Relaxed surfaces of Nd2PtNiO6 (P21/c)

Miller indices refer to the conventional cell with roughly a = 5.5 Å, b = 5.7 Å, c = 9.5 Å, beta = 125.1°. A slab's termination, or an adsorbate's site, needn't be the most stable one. Unless it was free, the lattice is the bulk crystal's, which may come from another functional.

A (011) slab (24 Nd, 12 Ni, 72 O and 12 Pt atoms), relaxed in r2SCAN:
120
Lattice="10.8497 0 0 5.4418 9.6727 0 0 0 29.3811" pbc="T T F"
Ni 7.977 1.918 8.243
Ni 5.063 6.519 8.422
O 14.759 7.949 8.423
O 4.623 4.805 8.622
O 9.159 7.452 8.591
O 7.039 3.37 8.726
Nd 10.521 9.378 8.651
O 10.569 4.942 8.919
O 2.403 0.118 8.992
O 7.397 0.329 9.016
O 4.536 1.941 8.996
O 9.696 2.022 8.984
Nd 0.137 0.098 9.064
O 12.484 2.928 9.079
Nd 13.092 5.156 9.178
Nd 8.361 5.295 9.281
O 11.968 7.407 9.298
O 6.433 7.379 9.38
Pt 5.413 3.474 9.934
Pt 13.56 8.353 10.016
Pt 10.825 3.354 10.072
Pt 8.137 8.191 10.128
Nd 2.911 1.674 10.743
O 9.807 9.143 10.802
O 14.024 6.592 10.933
O 15.185 9.259 10.88
Nd 8.174 1.605 11.102
O 6.448 4.859 11.109
O 3.802 3.814 11.162
O 9.138 3.761 11.214
O 11.88 4.667 11.232
O 8.705 6.567 11.212
O 11.369 1.764 11.253
O 5.944 2.036 11.322
Nd 11.002 6.928 11.496
Nd 5.465 6.917 11.589
O 7.031 8.9 11.714
O 12.503 8.944 11.682
Ni 13.566 5.122 12.34
Ni 5.407 0.299 12.384
Ni 8.1 5.095 12.373
Ni 10.861 0.262 12.464
O 3.738 1.298 13.052
O 9.214 1.278 13.135
Nd 5.278 3.35 13.175
Nd 10.78 3.277 13.19
O 10.333 8.278 13.388
O 4.362 5.534 13.503
O 12.485 6.447 13.512
O 4.86 8.304 13.463
O 7.57 3.606 13.621
O 9.819 5.442 13.567
O 7.08 6.446 13.563
O 2.197 3.648 13.655
Nd 8.061 8.607 13.827
Nd 13.43 8.608 13.897
O 1.052 0.99 14.041
O 6.485 0.981 13.998
Pt 2.703 1.977 14.688
Pt 8.128 1.977 14.688
Pt 5.424 6.813 14.688
Pt 10.849 6.813 14.688
O 4.355 2.964 15.336
O 9.771 2.973 15.379
Nd 8.268 5.018 15.481
Nd 13.636 5.019 15.55
O 3.209 0.306 15.722
O 8.685 0.348 15.756
O 14.617 7.18 15.814
O 11.879 8.185 15.81
O 5.988 5.323 15.914
O 9.212 7.179 15.865
O 6.486 8.092 15.873
O 11.364 5.349 15.989
Nd 10.978 0.604 16.203
Nd 5.476 0.676 16.187
O 7.042 2.675 16.242
O 1.668 2.656 16.325
Ni 5.395 3.692 16.913
Ni 10.849 3.655 16.993
Ni 8.131 8.504 17.038
Ni 13.598 8.531 17.004
O 3.817 4.727 17.663
O 9.194 4.682 17.695
Nd 5.383 6.709 17.788
Nd 10.696 6.699 17.882
O 10.312 1.918 18.055
O 4.887 2.189 18.124
O 9.818 8.959 18.145
O 1.604 0.139 18.215
O 7.118 0.192 18.163
O 12.993 7.059 18.165
Nd 8.081 2.348 18.276
O 15.25 8.768 18.268
O 7.674 7.035 18.443
O 6.512 4.367 18.497
Nd 2.495 2.28 18.635
O 11.89 4.483 18.575
Pt 13.56 5.435 19.249
Pt 5.43 0.599 19.305
Pt 10.843 0.48 19.442
Pt 8.137 5.273 19.361
O 4.415 6.247 19.997
O 9.729 6.219 20.079
Nd 13.336 8.331 20.096
Nd 8.606 8.47 20.199
O 3.772 1.025 20.297
Nd 5.269 3.856 20.314
O 6.559 1.931 20.393
O 11.72 2.012 20.381
O 8.859 3.624 20.362
O 3.003 3.835 20.385
O 11.128 8.684 20.458
O 9.217 0.584 20.651
Nd 11.176 4.248 20.726
O 12.538 6.174 20.786
O 6.225 8.822 20.754
O 6.938 5.678 20.954
Ni 5.785 7.108 20.955
Ni 8.278 2.035 21.134

A (011) slab (24 Nd, 12 Ni, 72 O and 12 Pt atoms), relaxed in r2SCAN with the first 40 atoms held:
120
Lattice="10.8497 0 0 5.4418 9.6727 0 0 0 28.6784" pbc="T T F"
Ni 5.416 0.274 12.38
Ni 10.841 0.274 12.38
Ni 8.137 5.111 12.38
Ni 13.562 5.111 12.38
O 3.749 1.281 13.083
O 9.174 1.281 13.083
Nd 5.32 3.311 13.226
Nd 10.745 3.311 13.226
O 4.896 8.288 13.407
O 10.321 8.288 13.407
O 4.379 5.485 13.55
O 9.804 5.485 13.55
O 7.07 6.449 13.542
O 12.495 6.449 13.542
O 2.175 3.64 13.662
O 7.6 3.64 13.662
Nd 8.041 8.608 13.85
Nd 13.466 8.608 13.85
O 1.058 0.988 14.002
O 6.483 0.988 14.002
Pt 2.704 1.978 14.691
Pt 8.129 1.978 14.691
Pt 5.425 6.814 14.691
Pt 10.85 6.814 14.691
O 4.35 2.968 15.379
O 9.774 2.968 15.379
Nd 8.233 5.021 15.531
Nd 13.658 5.021 15.531
O 3.232 0.316 15.719
O 8.657 0.316 15.719
O 9.204 7.179 15.84
O 14.629 7.179 15.84
O 6.47 8.144 15.832
O 11.895 8.144 15.832
O 5.953 5.341 15.975
O 11.378 5.341 15.975
Nd 5.512 0.645 16.155
Nd 10.937 0.645 16.155
O 1.659 2.675 16.298
O 7.083 2.675 16.298
Ni 2.729 1.935 8.202
Ni 8.153 1.935 8.202
O 4.567 4.512 8.404
O 9.992 4.512 8.404
O 9.234 7.551 8.437
O 14.659 7.551 8.437
Ni 5.158 6.188 8.485
Ni 10.583 6.188 8.485
O 6.948 3.176 8.71
O 12.373 3.176 8.71
Nd 5.31 9.383 8.739
Nd 10.734 9.383 8.739
O 2.136 0.234 8.934
O 7.561 0.234 8.934
O 4.418 1.829 8.926
O 9.843 1.829 8.926
Nd 7.944 5.213 9.285
Nd 13.368 5.213 9.285
O 6.466 7.303 9.374
O 11.891 7.303 9.374
Pt 5.323 3.349 9.899
Pt 10.748 3.349 9.899
Pt 8.153 8.25 10.029
Pt 13.577 8.25 10.029
O 9.82 9.178 10.783
O 15.245 9.178 10.783
Nd 2.753 1.557 11.049
Nd 8.178 1.557 11.049
O 3.668 3.745 11.068
O 9.092 3.745 11.068
O 6.36 4.727 11.076
O 11.785 4.727 11.076
O 8.65 6.579 11.085
O 14.075 6.579 11.085
O 5.929 1.971 11.309
O 11.354 1.971 11.309
Nd 5.525 6.899 11.62
Nd 10.95 6.899 11.62
O 7.091 8.962 11.644
O 12.515 8.962 11.644
Ni 5.378 3.66 17.021
Ni 10.803 3.66 17.021
Ni 8.132 8.554 17.021
Ni 13.556 8.554 17.021
O 3.77 4.704 17.642
O 9.195 4.704 17.642
O 4.792 1.976 17.945
O 10.216 1.976 17.945
Nd 5.319 6.736 17.899
Nd 10.743 6.736 17.899
O 9.789 8.891 18.133
O 15.214 8.891 18.133
O 1.589 0.181 18.175
O 7.014 0.181 18.175
O 7.603 7.08 18.222
O 13.028 7.08 18.222
O 6.413 4.426 18.595
O 11.837 4.426 18.595
Nd 2.556 2.325 18.67
Nd 7.981 2.325 18.67
Pt 5.317 0.58 19.342
Pt 10.741 0.58 19.342
Pt 8.13 5.397 19.262
Pt 13.555 5.397 19.262
O 4.285 6.34 19.984
O 9.709 6.34 19.984
Nd 8.16 8.378 20.127
Nd 13.585 8.378 20.127
O 3.598 0.852 20.276
O 9.023 0.852 20.276
O 6.179 2.042 20.297
O 11.604 2.042 20.297
O 3.262 3.843 20.346
O 8.687 3.843 20.346
O 5.804 8.81 20.476
O 11.229 8.81 20.476
Nd 5.523 4.285 20.682
Nd 10.947 4.285 20.682
O 7.057 6.129 20.736
O 12.481 6.129 20.736

A (111) slab (32 Nd, 16 Ni, 96 O and 16 Pt atoms), relaxed in r2SCAN:
160
Lattice="11.0984 0 0 0.6192 15.7848 0 0 0 26.9839" pbc="T T F"
O 4.333 4.43 7.982
O 4.643 12.322 7.982
O 6.939 3.968 8.26
O 7.249 11.86 8.26
O 4.724 0.139 8.406
O 1.331 4.515 8.383
O 5.034 8.031 8.406
O 1.641 12.408 8.383
O 2.89 2.3 8.869
Nd 5.362 2.3 8.89
O 3.2 10.192 8.869
Nd 5.671 10.193 8.89
Nd 5.737 6.008 9.125
Nd 6.047 13.9 9.125
Pt 8.57 4.262 9.272
O 8.123 6.34 9.35
Pt 8.879 12.154 9.272
O 8.432 14.232 9.35
Ni 3.095 0.409 9.438
O 9.092 2.234 9.376
Pt 3.038 4.252 9.367
Ni 3.405 8.302 9.438
O 9.402 10.127 9.376
Pt 3.347 12.145 9.367
Ni 8.369 0.367 9.521
Nd 0.338 2.685 9.52
Ni 8.679 8.259 9.521
Nd 0.648 10.577 9.52
Nd 0.675 6.259 9.733
Nd 0.984 14.151 9.733
O 3.117 6.267 9.882
O 3.426 14.16 9.882
O 1.169 0.588 10.204
O 1.478 8.481 10.204
O 6.821 1.04 10.46
O 10.251 4.671 10.466
O 7.131 8.932 10.46
O 10.56 12.563 10.466
O 4.633 3.856 10.583
O 4.942 11.748 10.583
O 9.994 7.751 10.857
O 10.304 15.644 10.857
O 1.803 3.9 10.967
O 2.113 11.792 10.967
O 3.966 0.809 11.145
O 4.275 8.701 11.145
O 7.441 4.142 11.172
O 7.75 12.035 11.172
O 5.892 6.41 11.517
O 6.202 14.303 11.517
Nd 8.447 6.146 11.83
Nd 8.757 14.039 11.83
Nd 8.377 2.194 11.915
Nd 8.686 10.086 11.915
Pt 0.171 0.429 12.014
O 10.773 2.399 12.014
Pt 0.48 8.321 12.014
O 11.082 10.291 12.014
Pt 5.713 0.485 12.084
O 0.972 6.338 12.118
Pt 6.023 8.378 12.084
O 1.282 14.23 12.118
Ni 0.286 4.363 12.165
Ni 5.836 4.409 12.196
Ni 0.596 12.255 12.165
Ni 6.145 12.301 12.196
Nd 3.347 6.72 12.254
Nd 3.657 14.612 12.254
Nd 3.26 2.686 12.377
Nd 3.569 10.578 12.377
O 5.79 2.42 12.73
O 6.099 10.313 12.73
O 7.447 0.126 13.113
O 1.805 0.915 13.144
O 7.757 8.018 13.113
O 2.115 8.808 13.144
O 4.139 4.75 13.239
O 4.448 12.642 13.239
O 9.819 4.926 13.289
O 10.129 12.818 13.289
O 4.57 0.038 13.694
O 10.25 0.214 13.744
O 4.88 7.93 13.694
O 10.56 8.106 13.744
O 1.486 4.049 13.839
O 1.795 11.941 13.839
O 6.942 4.838 13.871
O 7.251 12.73 13.871
O 8.599 2.544 14.254
O 8.909 10.436 14.254
Nd 11.129 2.278 14.607
Nd 11.439 10.17 14.607
Nd 0.253 6.137 14.729
Nd 0.562 14.029 14.729
Ni 3.004 0.602 14.819
Ni 8.553 0.555 14.788
Ni 8.863 8.448 14.788
Ni 3.314 8.494 14.819
Pt 8.676 4.479 14.9
O 2.628 6.518 14.866
Pt 8.985 12.371 14.9
O 2.937 14.411 14.866
O 3.616 2.565 14.97
Pt 3.12 4.535 14.97
O 3.926 10.458 14.97
Pt 3.43 12.428 14.97
Nd 6.012 2.77 15.069
Nd 6.322 10.663 15.069
Nd 6.251 6.71 15.154
Nd 6.561 14.603 15.154
O 8.806 6.446 15.467
O 9.116 14.338 15.467
O 6.948 0.822 15.812
O 10.423 4.155 15.839
O 7.258 8.714 15.812
O 10.733 12.047 15.839
O 1.487 1.065 16.016
O 1.797 8.957 16.016
O 4.704 5.105 16.127
O 5.014 12.997 16.127
O 9.756 1.108 16.4
O 10.066 9.001 16.4
O 4.138 0.293 16.518
O 7.568 3.924 16.524
O 4.448 8.186 16.518
O 7.877 11.816 16.524
O 2.122 4.376 16.78
O 2.432 12.268 16.78
O 0.483 6.589 17.101
O 0.793 14.482 17.101
Nd 2.925 6.598 17.251
Nd 3.235 14.49 17.251
Nd 2.953 2.28 17.464
Ni 0.195 4.555 17.546
Ni 6.02 4.597 17.463
Nd 3.262 10.172 17.464
Ni 0.505 12.447 17.546
Ni 6.329 12.49 17.463
Pt 0.253 0.712 17.617
O 5.297 2.73 17.608
O 6.576 6.517 17.634
Pt 0.562 8.604 17.617
O 5.606 10.622 17.608
O 6.886 14.409 17.634
Pt 5.819 0.703 17.712
Pt 6.129 8.595 17.712
Nd 8.961 6.849 17.859
Nd 9.271 14.741 17.859
O 0.4 2.664 18.115
Nd 9.027 2.664 18.094
O 0.71 10.557 18.115
Nd 9.337 10.556 18.094
O 1.959 0.449 18.601
O 9.665 4.826 18.578
O 2.269 8.341 18.601
O 9.975 12.718 18.578
O 7.45 0.996 18.723
O 7.759 8.889 18.723
O 10.056 0.534 19.002
O 10.366 8.426 19.002

A (11-3) slab (32 Nd, 16 Ni, 96 O and 16 Pt atoms), relaxed in r2SCAN:
160
Lattice="11.0818 0 0 -0.6534 15.7834 0 0 0 26.2204" pbc="T T F"
O 9.087 0.1 7.913
O 8.761 7.991 7.913
O 3.596 0.101 7.958
O 7.153 4.042 7.965
O 3.269 7.992 7.958
O 6.826 11.933 7.965
O 1.521 4.366 8.066
O 1.194 12.258 8.066
O 10.664 2.276 8.456
O 10.338 10.167 8.456
Nd 8.228 2.206 8.742
Nd 7.901 10.098 8.742
Nd 8.035 5.968 8.847
Nd 7.709 13.86 8.847
Pt 5.247 0.303 8.975
Pt 10.75 0.349 8.969
Nd 2.47 2.484 9.014
Ni 5.475 4.196 8.978
O 5.649 6.253 9.023
Pt 4.92 8.195 8.975
Pt 10.423 8.24 8.969
Nd 2.143 10.376 9.014
Ni 5.148 12.087 8.978
O 5.323 14.145 9.023
O 4.806 2.289 9.095
Ni -0.117 4.147 9.074
Nd 2.168 6.287 9.1
O 4.479 10.18 9.095
Ni -0.444 12.039 9.074
Nd 1.841 14.179 9.1
O 10.592 6.193 9.396
O 10.266 14.084 9.396
O 1.48 0.535 9.957
O 1.153 8.427 9.957
O 6.973 0.765 10.11
O 9.192 3.847 10.128
O 3.647 4.66 10.063
O 6.646 8.657 10.11
O 8.866 11.738 10.128
O 3.32 12.551 10.063
O 0.969 3.645 10.617
O 0.642 11.537 10.617
O 9.869 0.601 10.721
O 6.337 3.989 10.743
O 4.002 7.882 10.708
O 9.542 8.493 10.721
O 6.01 11.881 10.743
O 3.675 15.774 10.708
O 7.914 6.237 11.172
O 7.588 14.129 11.172
Nd 5.384 6.061 11.493
Nd 5.057 13.952 11.493
Nd 5.499 1.997 11.596
Nd 5.172 9.889 11.596
Ni 2.592 0.343 11.661
Ni 8.159 0.327 11.706
O 3.122 2.34 11.725
Pt 2.502 4.281 11.72
Pt 8.042 4.29 11.749
O 1.837 6.212 11.651
Ni 2.265 8.235 11.661
Ni 7.833 8.219 11.706
O 2.796 10.232 11.725
Pt 2.176 12.172 11.72
Pt 7.715 12.182 11.749
O 1.511 14.104 11.651
Nd 10.578 6.544 11.809
Nd 10.251 14.436 11.809
Nd 10.63 2.491 12.014
Nd 10.304 10.383 12.014
O 8.104 2.316 12.269
O 7.777 10.208 12.269
O 0.961 0.75 12.829
O 9.746 4.595 12.814
O 6.182 7.866 12.838
O 0.634 8.642 12.829
O 9.419 12.487 12.814
O 5.855 15.758 12.838
O 4.022 4.842 12.948
O 3.695 12.734 12.948
O 9.059 7.746 13.272
O 8.732 15.638 13.272
O 3.662 0.101 13.407
O 1.365 3.946 13.392
O 6.899 4.722 13.383
O 3.335 7.992 13.407
O 1.038 11.838 13.392
O 6.573 12.614 13.383
O 5.304 2.38 13.951
O 4.977 10.271 13.951
Nd 2.777 2.205 14.206
Nd 2.451 10.097 14.206
Nd 2.503 6.043 14.412
Nd 2.177 13.935 14.412
Pt 5.366 0.406 14.471
Pt 10.905 0.415 14.5
O 10.285 2.356 14.496
Ni 5.248 4.369 14.515
Pt 5.039 8.298 14.471
Pt 10.578 8.307 14.5
O 9.959 10.248 14.496
Ni 4.922 12.261 14.515
Nd 7.909 2.699 14.624
Ni 10.816 4.353 14.559
O 0.162 6.376 14.569
Nd 7.582 10.591 14.624
Ni 10.489 12.245 14.559
O -0.165 14.267 14.569
Nd 7.697 6.527 14.728
Nd 7.371 14.419 14.728
O 5.167 6.351 15.048
O 4.84 14.243 15.048
O 7.07 0.707 15.478
O 3.539 4.095 15.5
O 9.079 4.706 15.512
O 6.744 8.599 15.478
O 3.212 11.986 15.5
O 8.753 12.598 15.512
O 1.357 1.051 15.604
O 1.03 8.943 15.604
O 4.215 0.85 16.092
O 6.435 3.931 16.11
O 3.888 8.741 16.092
O 6.108 11.823 16.11
O 9.761 0.037 16.157
O 9.434 7.928 16.157
O 0.846 4.161 16.263
O 0.519 12.052 16.263
O 2.488 6.395 16.824
O 2.162 14.287 16.824
Ni 2.443 0.549 17.147
O 8.602 2.407 17.126
Nd -0.169 6.301 17.12
Ni 2.116 8.441 17.147
O 8.275 10.299 17.126
Nd -0.495 14.192 17.12
Ni 7.933 0.5 17.242
Nd 10.938 2.212 17.206
Pt 8.161 4.393 17.245
O 7.432 6.335 17.197
Ni 7.606 8.392 17.242
Nd 10.611 10.104 17.206
Pt 7.834 12.285 17.245
O 7.105 14.227 17.197
Pt 2.658 4.347 17.251
Pt 2.331 12.239 17.251
Nd 5.046 6.619 17.374
Nd 4.719 14.511 17.374
Nd 5.18 2.49 17.479
Nd 4.853 10.381 17.479
O 2.743 2.421 17.765
O 2.417 10.312 17.765
O 0.805 0.33 18.155
O 0.478 8.221 18.155
O 6.255 0.655 18.256
O 4.32 4.597 18.307
O 9.811 4.596 18.262
O 5.928 8.546 18.256
O 3.994 12.488 18.307
O 9.485 12.487 18.262

A (010) slab (16 Nd, 8 Ni, 48 O and 8 Pt atoms), relaxed in r2SCAN:
80
Lattice="9.4983 0 0 3.2822 8.8925 0 0 0 26.457" pbc="T T F"
O 3.573 1.334 7.949
O 9.964 5.78 7.949
O 6.956 3.813 7.99
O 3.848 8.259 7.99
Nd 4.825 3.311 8.586
Nd 11.215 7.757 8.586
O 9.767 2.932 8.739
O 6.659 7.379 8.739
Pt 4.626 0.019 8.985
Ni 7.904 2.44 8.984
Pt 11.016 4.465 8.985
Ni 4.796 6.886 8.984
O 6.081 1.463 9.074
O 2.973 5.909 9.074
Nd 1.574 1.035 9.154
Nd 7.964 5.481 9.154
O 8.543 0.643 10.113
O 2.89 3.319 10.083
O 5.434 5.089 10.113
O 9.28 7.765 10.083
O 7.691 3.282 10.738
O 4.583 7.728 10.738
O 3.981 0.647 10.765
O 10.372 5.093 10.765
Nd 6.468 0.979 11.408
Nd 3.36 5.425 11.408
O 1.335 1.511 11.558
O 7.725 5.957 11.558
Ni 3.209 2.201 11.743
Ni 9.599 6.647 11.743
Pt 6.421 4.431 11.791
Pt 3.313 8.877 11.791
O 5.121 2.883 11.923
O 11.512 7.329 11.923
Nd 9.529 3.352 12.214
Nd 6.421 7.798 12.214
O 8.282 1.106 12.966
O 2.611 3.763 12.972
O 5.174 5.552 12.966
O 9.001 8.209 12.972
O 3.532 1.106 13.491
O 7.36 3.763 13.485
O 9.923 5.552 13.491
O 4.252 8.209 13.485
Nd 4.78 3.352 14.243
Nd 11.171 7.798 14.243
O 9.871 2.883 14.534
O 6.763 7.329 14.534
Ni 7.958 2.201 14.714
Pt 1.672 4.431 14.666
Ni 4.85 6.647 14.714
Pt 8.062 8.877 14.666
O 6.084 1.511 14.899
O 2.976 5.957 14.899
Nd 1.719 0.979 15.049
Nd 8.109 5.425 15.049
O 8.73 0.647 15.692
O 2.942 3.282 15.719
O 5.622 5.093 15.692
O 9.332 7.728 15.719
O 3.793 0.643 16.344
O 10.184 5.089 16.344
O 7.639 3.319 16.374
O 4.531 7.765 16.374
Nd 6.323 1.035 17.303
Nd 3.215 5.481 17.303
O 1.332 1.463 17.383
O 7.722 5.909 17.383
Pt 9.375 0.019 17.472
Ni 3.154 2.44 17.472
Pt 6.267 4.465 17.472
Ni 9.545 6.886 17.472
O 5.018 2.932 17.718
O 11.408 7.379 17.718
Nd 9.574 3.311 17.871
Nd 6.466 7.757 17.871
O 8.323 1.334 18.508
O 2.206 3.813 18.467
O 5.215 5.78 18.508
O 8.597 8.259 18.467

A (10-2) slab (16 Nd, 8 Ni, 48 O and 8 Pt atoms), relaxed in r2SCAN:
80
Lattice="5.7408 0 0 0 9.4789 0 0 0 33.3413" pbc="T T F"
Ni 2.792 4.949 8.298
O 1.114 5.626 8.275
O 1.799 0.868 8.478
O 4.017 6.173 8.815
Nd 2.383 8.064 8.823
Nd 0.365 2.737 8.937
O 4.592 1.105 9.097
O 2.705 3.406 9.336
O 0.197 8.072 9.298
Pt 0.006 6.2 9.885
Pt 2.906 1.514 10.021
O 5.54 4.267 10.589
O 2.988 9.098 10.74
O 1.109 1.778 11.036
O 1.718 6.464 10.993
Nd 5.358 9.368 11.132
Nd 3.292 4.677 11.288
O 4.631 6.815 11.511
O 3.998 2.143 11.639
Ni 5.731 3.01 12.226
Ni 2.89 7.733 12.213
O 1.713 3.944 12.886
O 1.157 8.659 12.866
Nd 0.403 6.118 13.217
Nd 2.485 1.338 13.25
O 4.602 4.302 13.389
O 4.039 8.995 13.365
O 2.729 6.438 13.741
O 0.173 1.707 13.776
Pt 0.01 9.279 14.44
Pt 2.877 4.549 14.455
O 3.037 2.646 15.125
O 5.595 7.376 15.115
O 1.715 0.076 15.53
O 1.178 4.823 15.541
Nd 5.366 3.01 15.637
Nd 3.269 7.738 15.64
O 4.604 0.415 16.012
O 4.018 5.174 16.022
Ni 2.882 1.352 16.671
Ni 0.012 6.096 16.672
O 1.148 2.273 17.32
O 1.734 7.032 17.33
Nd 2.496 4.438 17.706
Nd 0.399 9.188 17.704
O 4.049 2.624 17.802
O 4.586 7.371 17.813
O 2.725 0.072 18.228
O 0.167 4.802 18.218
Pt 0.007 2.899 18.888
Pt 2.88 7.647 18.903
O 5.6 1.01 19.602
O 3.043 5.741 19.567
O 1.732 3.146 19.954
O 1.168 7.932 19.977
Nd 3.274 1.329 20.126
Nd 5.355 6.109 20.094
O 4.584 3.504 20.457
O 4.027 8.267 20.476
Ni 2.861 4.437 21.117
Ni 0.019 9.194 21.131
O 1.128 5.304 21.705
O 1.761 0.633 21.831
Nd 0.422 2.77 22.055
Nd 2.488 7.558 22.21
O 4.589 0.983 22.347
O 3.98 5.669 22.307
O 0.119 7.829 22.603
O 2.67 3.181 22.755
Pt 0.036 5.933 23.323
Pt 2.878 1.247 23.458
O 5.575 4.041 24.007
O 3.069 8.854 24.044
O 1.721 6.342 24.246
Nd 3.235 4.711 24.407
O 1.149 1.274 24.529
Nd 5.255 8.863 24.521
O 4.669 6.579 24.865
Ni 5.665 2.498 25.044
O 3.988 1.816 25.067

A (10-1) slab (16 Nd, 8 Ni, 48 O and 8 Pt atoms), relaxed in r2SCAN:
80
Lattice="5.7408 0 0 0 15.5697 0 0 0 25.7924" pbc="T T F"
O 3.882 0.047 7.932
O 3.882 7.832 7.932
O 3.754 3.608 7.954
O 3.754 11.393 7.954
O 5.601 5.717 8.377
O 5.601 13.502 8.378
Nd 2.644 1.842 8.752
Nd 3.221 5.672 8.808
Nd 2.644 9.627 8.752
Nd 3.221 13.457 8.808
Ni 5.478 3.778 8.889
Pt 5.637 7.64 8.856
Ni 5.478 11.563 8.889
Pt 5.637 15.425 8.857
O 0.228 1.882 9.211
O 0.228 9.666 9.21
O 1.702 7.317 9.859
O 1.702 15.102 9.859
O 1.657 4.214 9.98
O 1.657 11.998 9.98
O 4.585 4.293 10.568
O 4.69 7.516 10.6
O 4.585 12.078 10.568
O 4.69 15.301 10.6
O 3.1 1.925 10.997
O 3.1 9.709 10.997
Nd 0.457 5.816 11.42
Nd 0.457 13.6 11.42
Ni 2.905 7.754 11.505
Ni 2.905 15.538 11.505
Nd 5.463 1.951 11.598
Pt 2.899 3.862 11.568
Nd 5.463 9.736 11.597
Pt 2.899 11.647 11.568
O 2.761 5.813 12.082
O 2.761 13.598 12.082
O 1.23 0.394 12.608
O 1.226 3.454 12.649
O 1.23 8.179 12.608
O 1.226 11.239 12.649
O 4.096 0.397 13.143
O 4.096 8.182 13.143
O 4.1 3.457 13.184
O 4.1 11.242 13.184
O 5.632 5.822 13.71
O 5.632 13.607 13.71
Nd 2.593 1.9 14.195
Pt 0.028 7.774 14.224
Nd 2.593 9.685 14.195
Pt 0.028 15.559 14.224
Ni 0.035 3.882 14.288
Ni 0.035 11.667 14.288
Nd 3.328 5.82 14.372
Nd 3.328 13.605 14.372
O 0.23 1.926 14.796
O 0.23 9.711 14.796
O 1.82 4.12 15.193
O 1.714 7.343 15.224
O 1.82 11.905 15.193
O 1.714 15.128 15.224
O 4.528 7.422 15.812
O 4.528 15.207 15.812
O 4.572 4.319 15.933
O 4.572 12.104 15.933
O 3.098 1.97 16.582
O 3.098 9.754 16.582
Ni 2.608 0.073 16.903
Pt 2.767 3.996 16.936
Ni 2.608 7.857 16.903
Pt 2.767 11.781 16.936
Nd 5.514 2.009 17.041
Nd 0.351 5.964 16.985
Nd 5.514 9.794 17.041
Nd 0.351 13.749 16.985
O 2.73 5.919 17.415
O 2.73 13.704 17.414
O 0.884 0.243 17.838
O 0.884 8.028 17.838
O 1.012 3.804 17.861
O 1.012 11.589 17.86

A (100) slab (16 Nd, 8 Ni, 48 O and 8 Pt atoms), relaxed in r2SCAN:
80
Lattice="5.7408 0 0 0 9.4983 0 0 0 33.3049" pbc="T T F"
Ni 2.655 8.057 8.21
O 3.049 0.32 8.339
O 5.561 4.943 8.649
O 0.973 7.673 8.743
O 1.767 2.818 8.923
Nd 5.336 0.087 9.101
Nd 3.336 4.553 9.053
O 4.521 2.433 9.291
O 3.991 7.3 9.307
Pt 2.871 1.559 9.955
Pt 5.712 6.392 9.96
O 1.729 5.54 10.594
O 1.159 0.671 10.652
Nd 0.407 3.331 10.802
O 4.051 0.275 11.096
O 4.586 5.142 11.114
Nd 2.471 7.989 11.167
O 2.737 2.927 11.447
O 0.16 7.706 11.571
Ni 2.868 4.815 12.212
Ni 0.011 0.087 12.251
O 5.59 2.021 12.809
O 3.044 6.689 12.959
O 1.167 4.548 13.284
O 1.766 9.288 13.321
Nd 3.278 1.653 13.354
Nd 5.378 6.359 13.418
O 4.038 4.19 13.78
O 4.587 8.96 13.83
Pt 0.018 3.279 14.385
Pt 2.891 8.03 14.474
O 1.732 2.371 15.03
O 1.182 7.101 15.088
Nd 0.406 0.211 15.465
O 4.61 2.031 15.522
Nd 2.498 4.924 15.465
O 4.027 6.76 15.591
O 0.172 4.571 15.958
O 2.727 9.332 15.997
Ni 2.894 1.738 16.633
Ni 0.023 6.467 16.672
O 3.042 3.635 17.347
O 5.598 8.372 17.308
O 1.156 1.446 17.714
Nd 5.368 3.281 17.84
O 1.74 6.175 17.783
Nd 3.276 7.994 17.84
O 4.053 1.105 18.216
O 4.602 5.835 18.274
Pt 0.021 0.176 18.831
Pt 2.888 4.926 18.92
O 1.167 4.015 19.525
O 1.716 8.744 19.475
Nd 2.508 1.847 19.886
O 4.037 3.658 20.021
Nd 0.408 6.552 19.951
O 4.637 8.416 19.984
O 0.173 1.517 20.346
O 2.72 6.185 20.496
Ni 5.739 3.39 21.093
Ni 2.882 8.119 21.054
O 3.031 0.499 21.734
O 5.607 5.279 21.858
Nd 5.342 0.216 22.138
O 1.716 3.063 22.191
O 1.181 7.931 22.209
Nd 3.277 4.874 22.503
O 4.599 2.665 22.711
O 4.03 7.535 22.653
Pt 2.841 1.814 23.345
Pt 0 6.647 23.35
O 1.12 0.905 23.998
O 1.651 5.773 24.014
Nd 2.466 8.119 24.204
Nd 0.465 3.653 24.252
O 4.637 5.387 24.382
O 3.843 0.533 24.562
O 2.69 3.262 24.656
O 0.178 7.886 24.966
Ni 5.526 0.148 25.095
